Relaxed structures from a DFT study of these cases:
- the reaction H2 → H* + H* on amorphous WO3 with 4.1 OH per nm² (a model of tungsten's native oxide)
- the reaction OH* + H2 → H* + H2O on amorphous WO3 with 4.1 OH per nm² (a model of tungsten's native oxide)
- H2 adsorbed on amorphous WO3 with 4.1 OH per nm² (a model of tungsten's native oxide)

They can include metastable forms and reference structures, such as a clean host or a free molecule. Learned potentials proposed many of the starting structures, and made any amorphous part.

A slab (H8O75W24), relaxed in r2SCAN+rVV10 with the first 41 atoms held:
107
Lattice="13 0 0 -6.5 11.2583 0 0 0 27.5" pbc="T T F"
O 9.265 6.312 6
O 4.03 7.802 6.834
O 5.082 1.396 6.901
O 6.802 7.093 6.996
W 8.525 6.497 7.505
O 9.619 2.319 7.848
W 5.19 7.299 7.954
O -4.59 11.031 8.09
O 8.461 4.839 8.161
O -3.351 7.589 8.39
W 5.209 1.922 8.495
O -0.436 8.037 8.542
O 4.078 3.421 8.591
O 6.772 2.964 8.651
O 0 2.267 8.779
O 4.562 5.848 8.786
O 1.914 5.646 9.039
W 8.707 3.062 9.056
O 5.324 8.605 9.173
O 6.236 0.538 9.312
O -2.498 9.728 9.434
O 3.776 1.086 9.534
O 7.17 6.813 9.628
W -1.751 8.041 9.59
W 3.144 4.679 9.686
W -3.952 10.958 9.659
O -5.116 9.355 10.006
O -2.032 6.262 10.066
O 8.383 1.628 10.191
O 9.856 3.882 10.182
O 2.038 3.284 10.321
W 0.402 2.379 10.408
O 1.269 0.734 10.642
O -0.513 4.042 10.75
W 6.707 8.163 10.662
W 7.045 0.512 11.014
O 11.819 1.503 11.228
O 2.555 7.682 11.188
O 1.342 10.29 11.179
O 3.686 5.254 11.292
O -0.996 8.367 11.286
O 5.689 9.834 11.316
W -1.931 4.937 11.451
O 5.276 7.296 11.644
O 5.375 0.18 11.739
O -3.502 10.405 11.773
O 9.243 5.736 12.029
O 7.754 7.882 12.194
W 5.13 11.235 12.226
O -1.004 6.108 12.444
W 3.578 7.037 12.367
O 7.242 1.665 12.514
O 3.256 1.704 12.615
O 3.479 10.957 12.722
O 10.626 3.733 12.768
W 3.88 0.158 12.941
O 0.646 2.826 12.85
W -0.718 8.16 13.182
W 8.74 6.802 13.368
O -2.709 7.673 13.446
O 0.999 8.68 13.364
O 2.377 5.998 13.466
O 3.576 8.441 13.582
O -1.391 9.694 13.647
O 6.133 11.205 13.672
O 7.247 5.87 14.047
O 4.66 5.834 14.104
O 5.305 0.918 14.23
W 6.801 1.888 14.332
O 8.627 2.873 14.337
O 7.943 0.005 14.433
O 6.081 3.472 14.393
W 0.723 3.253 14.532
W 2.405 9.771 14.45
O -3.732 10.932 14.503
O 9.673 5.435 14.634
O 10.956 1.76 14.654
O 2.606 3.502 14.716
W 10.156 3.696 14.692
O -0.901 4.072 14.769
O -0.56 7.186 14.846
O 8.192 8.215 14.829
W 3.096 5.305 15.107
H -1.386 6.767 15.129
O 3.973 10.46 15.342
H 0.486 5.794 15.413
O 0.438 1.78 15.49
O 1.113 5.045 15.54
W 6.099 5.473 15.48
W -4.662 9.817 15.599
W 11.768 0.498 15.663
O 1.809 9.013 15.871
O 6.714 10.488 16.127
O 7.11 1.79 16.227
O 4.45 4.68 16.2
O 2.885 6.756 16.193
H 2.283 7.546 16.221
O 6.1 6.962 16.285
O 10.165 3.501 16.542
H 7.557 1.036 16.623
O 7.196 4.519 16.624
H 7.303 3.543 16.653
O -3.728 9.603 16.999
H 10.561 2.778 17.066
H -2.772 6.396 17.119
O 11.34 1.066 17.22
H -2.649 7.125 17.21

A slab (H8O75W24), relaxed in r2SCAN+rVV10 with the first 41 atoms held:
107
Lattice="13 0 0 -6.5 11.2583 0 0 0 27.5" pbc="T T F"
O 9.265 6.312 6
O 4.03 7.802 6.834
O 5.082 1.396 6.901
O 6.802 7.093 6.996
W 8.525 6.497 7.505
O 9.619 2.319 7.848
W 5.19 7.299 7.954
O -4.59 11.031 8.09
O 8.461 4.839 8.161
O -3.351 7.589 8.39
W 5.209 1.922 8.495
O -0.436 8.037 8.542
O 4.078 3.421 8.591
O 6.772 2.964 8.651
O 0 2.267 8.779
O 4.562 5.848 8.786
O 1.914 5.646 9.039
W 8.707 3.062 9.056
O 5.324 8.605 9.173
O 6.236 0.538 9.312
O -2.498 9.728 9.434
O 3.776 1.086 9.534
O 7.17 6.813 9.628
W -1.751 8.041 9.59
W 3.144 4.679 9.686
W -3.952 10.958 9.659
O -5.116 9.355 10.006
O -2.032 6.262 10.066
O 8.383 1.628 10.191
O 9.856 3.882 10.182
O 2.038 3.284 10.321
W 0.402 2.379 10.408
O 1.269 0.734 10.642
O -0.513 4.042 10.75
W 6.707 8.163 10.662
W 7.045 0.512 11.014
O 11.819 1.503 11.228
O 2.555 7.682 11.188
O 1.342 10.29 11.179
O 3.686 5.254 11.292
O -0.996 8.367 11.286
O 5.689 9.833 11.316
W -1.931 4.936 11.452
O 5.275 7.297 11.643
O 5.377 0.18 11.739
O -3.5 10.405 11.771
O 9.242 5.734 12.032
O 7.751 7.88 12.195
W 5.131 11.235 12.226
O -1.005 6.108 12.441
W 3.578 7.037 12.367
O 7.247 1.664 12.515
O 3.255 1.7 12.621
O 3.48 10.958 12.722
O 0.646 2.826 12.849
O 10.629 3.736 12.772
W 3.881 0.154 12.943
W -0.716 8.161 13.179
W 8.742 6.804 13.368
O -2.71 7.68 13.432
O 1 8.68 13.368
O 2.379 5.999 13.468
O 3.577 8.442 13.581
O -1.387 9.695 13.65
O 6.135 11.207 13.671
O 4.664 5.836 14.106
O 7.256 5.863 14.052
O 5.309 0.918 14.23
W 6.804 1.889 14.331
O 8.628 2.887 14.338
O 7.947 0.007 14.434
O 6.081 3.472 14.394
W 0.727 3.255 14.53
W 2.41 9.774 14.45
O -3.729 10.923 14.501
O 9.69 5.45 14.645
O 10.958 1.765 14.654
O 2.609 3.504 14.711
W 10.159 3.703 14.697
O -0.896 4.077 14.768
O -0.571 7.168 14.834
O 8.193 8.212 14.83
W 3.099 5.307 15.109
H -1.384 6.688 15.052
O 3.977 10.463 15.34
H 0.495 5.793 15.425
O 0.441 1.781 15.487
O 1.12 5.043 15.548
W 6.103 5.471 15.481
W -4.659 9.814 15.603
W 11.772 0.502 15.661
O 1.816 9.015 15.872
O 6.717 10.49 16.126
O 7.113 1.791 16.226
O 4.45 4.678 16.202
O 2.888 6.758 16.194
H 2.293 7.555 16.219
O 6.103 6.96 16.288
O 10.169 3.494 16.543
H 7.545 1.03 16.626
H 3.563 1.758 16.584
O 7.193 4.513 16.629
H 7.298 3.537 16.659
O -3.731 9.599 17.004
H 10.563 2.769 17.065
O 11.343 1.067 17.22
H 3.431 1.329 17.177

A slab (H8O75W24), relaxed in r2SCAN+rVV10 with the first 41 atoms held:
107
Lattice="13 0 0 -6.5 11.2583 0 0 0 27.5" pbc="T T F"
O 9.265 6.312 6
O 4.03 7.802 6.834
O 5.082 1.396 6.901
O 6.802 7.093 6.996
W 8.525 6.497 7.505
O 9.619 2.319 7.848
W 5.19 7.299 7.954
O -4.59 11.031 8.09
O 8.461 4.839 8.161
O -3.351 7.589 8.39
W 5.209 1.922 8.495
O -0.436 8.037 8.542
O 4.078 3.421 8.591
O 6.772 2.964 8.651
O 0 2.267 8.779
O 4.562 5.848 8.786
O 1.914 5.646 9.039
W 8.707 3.062 9.056
O 5.324 8.605 9.173
O 6.236 0.538 9.312
O -2.498 9.728 9.434
O 3.776 1.086 9.534
O 7.17 6.813 9.628
W -1.751 8.041 9.59
W 3.144 4.679 9.686
W -3.952 10.958 9.659
O -5.116 9.355 10.006
O -2.032 6.262 10.066
O 8.383 1.628 10.191
O 9.856 3.882 10.182
O 2.038 3.284 10.321
W 0.402 2.379 10.408
O 1.269 0.734 10.642
O -0.513 4.042 10.75
W 6.707 8.163 10.662
W 7.045 0.512 11.014
O 11.819 1.503 11.228
O 2.555 7.682 11.188
O 1.342 10.29 11.179
O 3.686 5.254 11.292
O -0.996 8.367 11.286
O 5.69 9.834 11.315
W -1.932 4.935 11.451
O 5.275 7.296 11.643
O 5.377 0.18 11.74
O -3.5 10.405 11.772
O 9.242 5.733 12.032
O 7.75 7.88 12.195
W 5.132 11.235 12.226
O -1.005 6.108 12.441
W 3.578 7.037 12.367
O 7.247 1.665 12.514
O 3.257 1.701 12.62
O 3.481 10.958 12.722
O 0.646 2.825 12.847
O 10.628 3.735 12.771
W 3.882 0.154 12.943
W -0.716 8.161 13.179
W 8.742 6.803 13.368
O -2.711 7.679 13.433
O 1 8.68 13.368
O 2.38 5.998 13.467
O 3.577 8.442 13.582
O -1.387 9.695 13.651
O 6.136 11.206 13.671
O 4.664 5.834 14.107
O 7.256 5.864 14.054
O 5.309 0.918 14.23
W 6.805 1.888 14.331
O 8.628 2.886 14.339
O 7.948 0.007 14.434
O 6.082 3.471 14.394
W 0.727 3.254 14.528
W 2.41 9.773 14.451
O -3.728 10.924 14.502
O 9.69 5.449 14.645
O 10.959 1.764 14.652
O 2.61 3.503 14.707
W 10.16 3.702 14.697
O -0.895 4.077 14.767
O -0.57 7.169 14.834
O 8.193 8.213 14.83
W 3.1 5.306 15.108
H -1.384 6.689 15.053
O 3.977 10.463 15.34
H 0.496 5.791 15.426
O 0.442 1.781 15.485
O 1.121 5.041 15.549
W 6.103 5.469 15.483
W -4.659 9.815 15.603
W 11.772 0.502 15.66
O 1.815 9.015 15.872
O 6.717 10.49 16.126
O 7.112 1.79 16.226
O 4.45 4.675 16.202
O 2.89 6.758 16.192
H 2.292 7.552 16.22
O 6.103 6.958 16.29
O 10.173 3.493 16.542
H 7.553 1.032 16.624
H 3.528 1.772 16.564
O 7.192 4.511 16.63
H 7.296 3.535 16.659
O -3.731 9.597 17.004
H 10.567 2.768 17.064
O 11.344 1.07 17.217
H 3.403 1.373 17.179

A slab (H8O75W24), relaxed in r2SCAN+rVV10 with the first 41 atoms held:
107
Lattice="13 0 0 -6.5 11.2583 0 0 0 27.5" pbc="T T F"
O 9.265 6.312 6
O 4.03 7.802 6.834
O 5.082 1.396 6.901
O 6.802 7.093 6.996
W 8.525 6.497 7.505
O 9.619 2.319 7.848
W 5.19 7.299 7.954
O -4.59 11.031 8.09
O 8.461 4.839 8.161
O -3.351 7.589 8.39
W 5.209 1.922 8.495
O -0.436 8.037 8.542
O 4.078 3.421 8.591
O 6.772 2.964 8.651
O 0 2.267 8.779
O 4.562 5.848 8.786
O 1.914 5.646 9.039
W 8.707 3.062 9.056
O 5.324 8.605 9.173
O 6.236 0.538 9.312
O -2.498 9.728 9.434
O 3.776 1.086 9.534
O 7.17 6.813 9.628
W -1.751 8.041 9.59
W 3.144 4.679 9.686
W -3.952 10.958 9.659
O -5.116 9.355 10.006
O -2.032 6.262 10.066
O 8.383 1.628 10.191
O 9.856 3.882 10.182
O 2.038 3.284 10.321
W 0.402 2.379 10.408
O 1.269 0.734 10.642
O -0.513 4.042 10.75
W 6.707 8.163 10.662
W 7.045 0.512 11.014
O 11.819 1.503 11.228
O 2.555 7.682 11.188
O 1.342 10.29 11.179
O 3.686 5.254 11.292
O -0.996 8.367 11.286
O 5.688 9.834 11.316
W -1.932 4.936 11.452
O 5.276 7.296 11.643
O 5.376 0.182 11.74
O -3.501 10.406 11.775
O 9.243 5.732 12.031
O 7.752 7.88 12.194
W 5.128 11.235 12.227
O -1.004 6.108 12.441
W 3.578 7.037 12.367
O 7.25 1.66 12.517
O 3.256 1.702 12.62
O 3.477 10.957 12.724
O 10.631 3.735 12.773
W 3.882 0.157 12.944
O 0.646 2.826 12.851
W -0.717 8.161 13.179
W 8.742 6.803 13.367
O -2.709 7.679 13.43
O 1 8.682 13.366
O 2.379 5.999 13.468
O 3.579 8.442 13.58
O -1.387 9.695 13.651
O 6.133 11.206 13.671
O 7.256 5.864 14.048
O 4.663 5.835 14.103
O 5.309 0.918 14.233
W 6.803 1.89 14.333
O 8.628 2.889 14.334
O 7.946 0.004 14.441
O 6.079 3.473 14.384
W 2.407 9.771 14.45
W 0.727 3.253 14.532
O -3.727 10.929 14.508
O 9.69 5.45 14.645
O 10.957 1.762 14.654
O 2.609 3.501 14.714
W 10.159 3.703 14.696
O -0.897 4.074 14.773
O -0.571 7.17 14.833
O 8.195 8.211 14.827
H -1.383 6.685 15.049
W 3.1 5.304 15.107
O 3.975 10.461 15.343
H 0.495 5.794 15.422
O 0.441 1.779 15.488
O 1.12 5.043 15.546
W 6.103 5.47 15.479
W -4.66 9.813 15.601
W 11.769 0.499 15.66
O 1.813 9.003 15.867
O 6.715 10.486 16.123
O 7.117 1.805 16.224
O 4.453 4.676 16.198
O 2.892 6.753 16.196
H 2.296 7.549 16.214
O 6.105 6.959 16.285
O 10.166 3.49 16.543
H 7.601 1.083 16.641
H 7.295 3.533 16.646
O 7.194 4.511 16.623
O -3.734 9.597 17.003
H 10.574 2.77 17.062
O 11.347 1.068 17.22
H 1.938 10.875 17.771
H 8.888 0.181 17.957

A slab (H8O75W24), relaxed in r2SCAN+rVV10 with the first 41 atoms held:
107
Lattice="13 0 0 -6.5 11.2583 0 0 0 27.5" pbc="T T F"
O 9.265 6.312 6
O 4.03 7.802 6.834
O 5.082 1.396 6.901
O 6.802 7.093 6.996
W 8.525 6.497 7.505
O 9.619 2.319 7.848
W 5.19 7.299 7.954
O -4.59 11.031 8.09
O 8.461 4.839 8.161
O -3.351 7.589 8.39
W 5.209 1.922 8.495
O -0.436 8.037 8.542
O 4.078 3.421 8.591
O 6.772 2.964 8.651
O 0 2.267 8.779
O 4.562 5.848 8.786
O 1.914 5.646 9.039
W 8.707 3.062 9.056
O 5.324 8.605 9.173
O 6.236 0.538 9.312
O -2.498 9.728 9.434
O 3.776 1.086 9.534
O 7.17 6.813 9.628
W -1.751 8.041 9.59
W 3.144 4.679 9.686
W -3.952 10.958 9.659
O -5.116 9.355 10.006
O -2.032 6.262 10.066
O 8.383 1.628 10.191
O 9.856 3.882 10.182
O 2.038 3.284 10.321
W 0.402 2.379 10.408
O 1.269 0.734 10.642
O -0.513 4.042 10.75
W 6.707 8.163 10.662
W 7.045 0.512 11.014
O 11.819 1.503 11.228
O 2.555 7.682 11.188
O 1.342 10.29 11.179
O 3.686 5.254 11.292
O -0.996 8.367 11.286
O 5.69 9.834 11.316
W -1.931 4.936 11.451
O 5.275 7.296 11.643
O 5.376 0.181 11.739
O -3.5 10.405 11.771
O 9.241 5.733 12.032
O 7.75 7.88 12.195
W 5.131 11.235 12.226
O -1.005 6.108 12.441
W 3.578 7.037 12.367
O 7.246 1.665 12.514
O 3.255 1.701 12.622
O 3.48 10.958 12.722
O 0.647 2.827 12.848
O 10.628 3.735 12.772
W 3.881 0.154 12.943
W -0.717 8.161 13.179
W 8.741 6.803 13.368
O -2.711 7.679 13.433
O 0.999 8.68 13.368
O 2.379 5.998 13.467
O 3.577 8.442 13.582
O -1.387 9.695 13.651
O 6.136 11.206 13.671
O 4.663 5.836 14.107
O 7.255 5.864 14.052
O 5.309 0.918 14.229
W 6.804 1.888 14.331
O 8.627 2.886 14.338
O 7.947 0.007 14.433
O 6.081 3.471 14.394
W 0.726 3.255 14.53
W 2.411 9.774 14.45
O -3.729 10.922 14.501
O 9.688 5.449 14.645
O 10.958 1.764 14.653
O 2.609 3.503 14.712
W 10.159 3.702 14.697
O -0.897 4.077 14.769
O -0.57 7.17 14.835
O 8.192 8.212 14.831
W 3.099 5.307 15.109
H -1.385 6.691 15.055
O 3.977 10.462 15.34
H 0.494 5.794 15.422
O 0.441 1.781 15.487
O 1.119 5.044 15.546
W 6.103 5.47 15.482
W -4.659 9.814 15.603
W 11.772 0.502 15.661
O 1.816 9.015 15.871
O 6.717 10.49 16.126
O 7.113 1.79 16.225
O 4.451 4.678 16.202
O 2.888 6.758 16.194
H 2.293 7.555 16.219
O 6.104 6.959 16.289
O 10.17 3.494 16.542
H 7.555 1.033 16.622
H 3.53 1.766 16.566
O 7.194 4.513 16.629
H 7.299 3.537 16.658
O -3.731 9.598 17.004
H 3.43 1.294 17.132
H 10.565 2.769 17.065
O 11.343 1.068 17.219

A slab (H8O75W24), relaxed in r2SCAN+rVV10 with the first 41 atoms held:
107
Lattice="13 0 0 -6.5 11.2583 0 0 0 27.5" pbc="T T F"
O 9.265 6.312 6
O 4.03 7.802 6.834
O 5.082 1.396 6.901
O 6.802 7.093 6.996
W 8.525 6.497 7.505
O 9.619 2.319 7.848
W 5.19 7.299 7.954
O -4.59 11.031 8.09
O 8.461 4.839 8.161
O -3.351 7.589 8.39
W 5.209 1.922 8.495
O -0.436 8.037 8.542
O 4.078 3.421 8.591
O 6.772 2.964 8.651
O 0 2.267 8.779
O 4.562 5.848 8.786
O 1.914 5.646 9.039
W 8.707 3.062 9.056
O 5.324 8.605 9.173
O 6.236 0.538 9.312
O -2.498 9.728 9.434
O 3.776 1.086 9.534
O 7.17 6.813 9.628
W -1.751 8.041 9.59
W 3.144 4.679 9.686
W -3.952 10.958 9.659
O -5.116 9.355 10.006
O -2.032 6.262 10.066
O 8.383 1.628 10.191
O 9.856 3.882 10.182
O 2.038 3.284 10.321
W 0.402 2.379 10.408
O 1.269 0.734 10.642
O -0.513 4.042 10.75
W 6.707 8.163 10.662
W 7.045 0.512 11.014
O 11.819 1.503 11.228
O 2.555 7.682 11.188
O 1.342 10.29 11.179
O 3.686 5.254 11.292
O -0.996 8.367 11.286
O 5.69 9.834 11.315
W -1.932 4.936 11.451
O 5.275 7.296 11.643
O 5.377 0.18 11.74
O -3.5 10.404 11.772
O 9.242 5.733 12.032
O 7.751 7.88 12.195
W 5.131 11.235 12.226
O -1.005 6.108 12.441
W 3.578 7.037 12.367
O 7.247 1.665 12.515
O 3.256 1.7 12.62
O 3.48 10.958 12.722
O 0.647 2.824 12.846
O 10.627 3.735 12.771
W 3.881 0.154 12.943
W -0.716 8.161 13.179
W 8.742 6.804 13.368
O -2.71 7.68 13.433
O 1 8.68 13.368
O 2.38 5.999 13.468
O 3.578 8.443 13.581
O -1.386 9.695 13.65
O 6.136 11.206 13.671
O 4.665 5.835 14.106
O 7.257 5.863 14.054
O 5.309 0.919 14.23
W 6.804 1.889 14.331
O 8.628 2.887 14.34
O 7.947 0.007 14.434
O 6.081 3.472 14.394
W 0.728 3.254 14.527
W 2.41 9.773 14.451
O -3.727 10.924 14.502
O 9.691 5.449 14.645
O 10.959 1.765 14.653
O 2.611 3.504 14.704
W 10.161 3.703 14.697
O -0.894 4.077 14.765
O -0.57 7.17 14.834
O 8.193 8.213 14.83
W 3.101 5.306 15.108
H -1.383 6.688 15.052
O 3.977 10.463 15.34
H 0.497 5.789 15.43
O 0.443 1.781 15.485
W 6.103 5.47 15.482
O 1.122 5.039 15.55
W -4.658 9.815 15.603
W 11.772 0.501 15.66
O 1.814 9.015 15.872
O 6.718 10.49 16.126
O 7.112 1.79 16.226
O 4.451 4.676 16.202
O 2.89 6.758 16.192
H 2.292 7.551 16.221
O 6.104 6.959 16.289
O 10.174 3.495 16.543
H 7.543 1.028 16.626
H 3.559 1.766 16.554
O 7.193 4.512 16.631
H 7.297 3.536 16.661
O -3.731 9.597 17.004
H 10.567 2.768 17.064
O 11.346 1.069 17.218
H 3.381 1.43 17.194

A slab (H8O75W24), relaxed in r2SCAN+rVV10 with the first 41 atoms held:
107
Lattice="13 0 0 -6.5 11.2583 0 0 0 27.5" pbc="T T F"
O 9.265 6.312 6
O 4.03 7.802 6.834
O 5.082 1.396 6.901
O 6.802 7.093 6.996
W 8.525 6.497 7.505
O 9.619 2.319 7.848
W 5.19 7.299 7.954
O -4.59 11.031 8.09
O 8.461 4.839 8.161
O -3.351 7.589 8.39
W 5.209 1.922 8.495
O -0.436 8.037 8.542
O 4.078 3.421 8.591
O 6.772 2.964 8.651
O 0 2.267 8.779
O 4.562 5.848 8.786
O 1.914 5.646 9.039
W 8.707 3.062 9.056
O 5.324 8.605 9.173
O 6.236 0.538 9.312
O -2.498 9.728 9.434
O 3.776 1.086 9.534
O 7.17 6.813 9.628
W -1.751 8.041 9.59
W 3.144 4.679 9.686
W -3.952 10.958 9.659
O -5.116 9.355 10.006
O -2.032 6.262 10.066
O 8.383 1.628 10.191
O 9.856 3.882 10.182
O 2.038 3.284 10.321
W 0.402 2.379 10.408
O 1.269 0.734 10.642
O -0.513 4.042 10.75
W 6.707 8.163 10.662
W 7.045 0.512 11.014
O 11.819 1.503 11.228
O 2.555 7.682 11.188
O 1.342 10.29 11.179
O 3.686 5.254 11.292
O -0.996 8.367 11.286
O 5.684 9.83 11.314
W -1.928 4.936 11.454
O 5.275 7.297 11.641
O 5.388 0.172 11.762
O -3.485 10.389 11.753
O 9.234 5.697 12.015
O 7.743 7.888 12.214
W 5.126 11.236 12.218
O -0.981 6.098 12.431
W 3.577 7.04 12.368
O 7.256 1.668 12.52
O 3.231 1.66 12.656
O 3.476 10.967 12.732
O 0.658 2.873 12.83
O 10.652 3.724 12.777
W 3.857 0.112 12.97
W -0.722 8.182 13.177
W 8.763 6.798 13.341
O -2.688 7.664 13.3
O 0.986 8.734 13.387
O 2.369 6.021 13.474
O 3.574 8.454 13.577
O -1.437 9.691 13.698
O 6.141 11.232 13.651
O 7.26 5.867 14.019
O 4.662 5.841 14.079
O 5.306 0.92 14.238
W 6.794 1.895 14.328
O 8.634 2.898 14.344
O 6.081 3.484 14.381
O 7.97 0.036 14.46
W 0.74 3.3 14.511
W 2.43 9.801 14.454
O -3.879 10.944 14.495
H 1.98 0.41 14.592
O 9.717 5.454 14.621
O 10.992 1.781 14.667
O 2.624 3.537 14.689
W 10.169 3.7 14.691
O -0.876 4.105 14.782
O -0.606 7.168 14.811
O -4.549 8.109 14.919
H -1.383 6.605 14.961
W 3.113 5.333 15.11
O 4.021 10.474 15.339
O 0.512 1.788 15.428
W 6.115 5.49 15.446
H 0.516 5.806 15.49
W 11.828 0.503 15.646
O 1.144 5.058 15.585
O 1.85 9.04 15.882
W -4.741 9.404 16.127
O 6.82 10.555 16.109
O 7.109 1.824 16.227
O 4.469 4.7 16.19
O 2.917 6.79 16.186
O 6.094 7.006 16.206
H 2.334 7.598 16.223
O 10.188 3.502 16.541
H 7.588 1.088 16.621
H 7.309 3.579 16.648
O 7.207 4.556 16.608
H -3.211 9.98 16.595
H 10.609 2.792 17.062
O 11.432 1.08 17.208
O -4.89 8.61 17.608

A slab (H6O75W24), relaxed in r2SCAN+rVV10 with the first 41 atoms held:
105
Lattice="13 0 0 -6.5 11.2583 0 0 0 27.5" pbc="T T F"
O 9.265 6.312 6
O 4.03 7.802 6.834
O 5.083 1.396 6.901
O 6.802 7.093 6.995
W 8.525 6.497 7.505
O 9.619 2.319 7.848
W 5.19 7.299 7.954
O -4.59 11.031 8.09
O 8.461 4.839 8.161
O -3.351 7.589 8.39
W 5.209 1.922 8.495
O -0.436 8.037 8.541
O 4.078 3.421 8.591
O 6.772 2.964 8.651
O 0 2.267 8.779
O 4.562 5.848 8.786
O 1.914 5.646 9.039
W 8.707 3.062 9.056
O 5.324 8.605 9.173
O 6.236 0.538 9.312
O -2.498 9.727 9.434
O 3.776 1.086 9.534
O 7.17 6.813 9.628
W -1.751 8.041 9.59
W 3.143 4.679 9.686
W -3.952 10.958 9.659
O -5.116 9.355 10.006
O -2.032 6.262 10.066
O 8.383 1.628 10.191
O 9.856 3.882 10.182
O 2.038 3.284 10.321
W 0.402 2.379 10.407
O 1.269 0.734 10.642
W 6.707 8.163 10.662
O -0.513 4.042 10.75
W 7.045 0.512 11.014
O 11.819 1.503 11.228
O 2.555 7.682 11.188
O 1.342 10.29 11.179
O 3.686 5.254 11.291
O -0.996 8.367 11.286
O 5.69 9.835 11.318
W -1.932 4.937 11.453
O 5.275 7.297 11.643
O 5.376 0.182 11.74
O -3.501 10.406 11.774
O 9.242 5.732 12.032
O 7.752 7.879 12.194
W 5.131 11.236 12.229
O -1.005 6.11 12.441
W 3.577 7.036 12.367
O 7.246 1.665 12.515
O 3.256 1.703 12.623
O 3.479 10.958 12.725
O 10.633 3.738 12.776
W 3.882 0.156 12.945
O 0.646 2.835 12.865
W -0.716 8.163 13.179
W 8.741 6.803 13.368
O -2.712 7.679 13.434
O 0.998 8.681 13.367
O 2.381 5.996 13.467
O 3.575 8.442 13.582
O -1.389 9.696 13.651
O 6.136 11.21 13.673
O 4.664 5.836 14.107
O 7.255 5.863 14.052
O 5.31 0.918 14.232
W 6.804 1.889 14.331
O 8.628 2.889 14.334
O 7.948 0.008 14.436
O 6.081 3.472 14.393
W 0.725 3.26 14.545
W 2.413 9.776 14.452
O -3.728 10.929 14.509
O 9.687 5.451 14.647
O 10.957 1.765 14.658
O 2.607 3.505 14.729
W 10.157 3.705 14.7
O -0.9 4.079 14.784
O -0.57 7.17 14.834
O 8.188 8.215 14.825
W 3.101 5.31 15.111
H -1.384 6.69 15.052
O 3.978 10.462 15.341
H 0.493 5.808 15.411
O 0.437 1.784 15.5
O 1.117 5.057 15.543
W 6.104 5.47 15.483
W -4.662 9.814 15.602
W 11.772 0.505 15.666
O 1.816 9.013 15.87
O 6.715 10.491 16.129
O 7.118 1.796 16.226
O 4.453 4.681 16.204
O 2.894 6.761 16.197
H 2.297 7.556 16.22
O 6.108 6.96 16.288
O 10.158 3.492 16.545
H 7.566 1.044 16.625
O 7.196 4.512 16.628
H 7.302 3.536 16.654
O -3.733 9.592 17.001
H 10.554 2.766 17.067
O 11.336 1.068 17.224

A slab (H6O74W24), relaxed in r2SCAN+rVV10 with the first 41 atoms held:
104
Lattice="13 0 0 -6.5 11.2583 0 0 0 27.5" pbc="T T F"
O 9.265 6.312 6
O 4.03 7.802 6.834
O 5.083 1.396 6.901
O 6.802 7.093 6.995
W 8.525 6.497 7.505
O 9.619 2.319 7.848
W 5.19 7.299 7.954
O -4.59 11.031 8.09
O 8.461 4.839 8.161
O -3.351 7.589 8.39
W 5.209 1.922 8.495
O -0.436 8.037 8.541
O 4.078 3.421 8.591
O 6.772 2.964 8.651
O 0 2.267 8.779
O 4.562 5.848 8.786
O 1.914 5.646 9.039
W 8.707 3.062 9.056
O 5.324 8.605 9.173
O 6.236 0.538 9.312
O -2.498 9.727 9.434
O 3.776 1.086 9.534
O 7.17 6.813 9.628
W -1.751 8.041 9.59
W 3.143 4.679 9.686
W -3.952 10.958 9.659
O -5.116 9.355 10.006
O -2.032 6.262 10.066
O 8.383 1.628 10.191
O 9.856 3.882 10.182
O 2.038 3.284 10.321
W 0.402 2.379 10.407
O 1.269 0.734 10.642
W 6.707 8.163 10.662
O -0.513 4.042 10.75
W 7.045 0.512 11.014
O 11.819 1.503 11.228
O 2.555 7.682 11.188
O 1.342 10.29 11.179
O 3.686 5.254 11.291
O -0.996 8.367 11.286
O 5.697 9.834 11.315
W -1.938 4.933 11.451
O 5.274 7.299 11.643
O 5.381 0.19 11.767
O -3.505 10.4 11.781
O 9.235 5.731 12.03
O 7.751 7.882 12.194
W 5.136 11.234 12.226
O -1.013 6.106 12.442
W 3.576 7.041 12.37
O 7.284 1.694 12.482
O 3.264 1.687 12.65
O 3.485 10.955 12.712
O 10.605 3.732 12.771
O 0.658 2.833 12.859
W 3.879 0.133 12.957
W -0.722 8.156 13.181
W 8.735 6.799 13.369
O -2.72 7.681 13.435
O 0.993 8.662 13.356
O 2.375 5.997 13.468
O 3.572 8.441 13.583
O -1.384 9.698 13.655
O 6.133 11.21 13.676
O 7.231 5.879 14.046
O 4.657 5.817 14.094
O 5.296 0.934 14.3
W 6.783 1.889 14.3
O 7.919 0.001 14.365
O 8.613 2.87 14.398
W 2.393 9.787 14.441
W 0.727 3.259 14.541
O -3.726 10.911 14.52
O 6.097 3.468 14.566
O 9.672 5.439 14.636
O 10.958 1.772 14.653
O 2.612 3.512 14.742
W 10.157 3.694 14.701
O -0.9 4.077 14.767
O -0.58 7.167 14.837
O 8.19 8.206 14.834
W 3.089 5.321 15.115
H -1.396 6.694 15.061
O 3.955 10.475 15.337
H 0.485 5.8 15.43
O 0.436 1.784 15.492
W 6.084 5.532 15.494
O 1.112 5.051 15.555
W -4.673 9.805 15.612
W 11.76 0.5 15.663
O 1.777 9.036 15.856
H 7.233 1.63 15.955
O 6.701 10.485 16.124
O 4.449 4.746 16.237
O 2.864 6.793 16.164
O 6.046 7.048 16.245
H 2.261 7.586 16.196
O 10.179 3.513 16.554
H 7.525 3.764 16.632
O 7.264 4.693 16.668
O -3.758 9.586 17.02
H 10.56 2.781 17.078
O 11.347 1.073 17.22
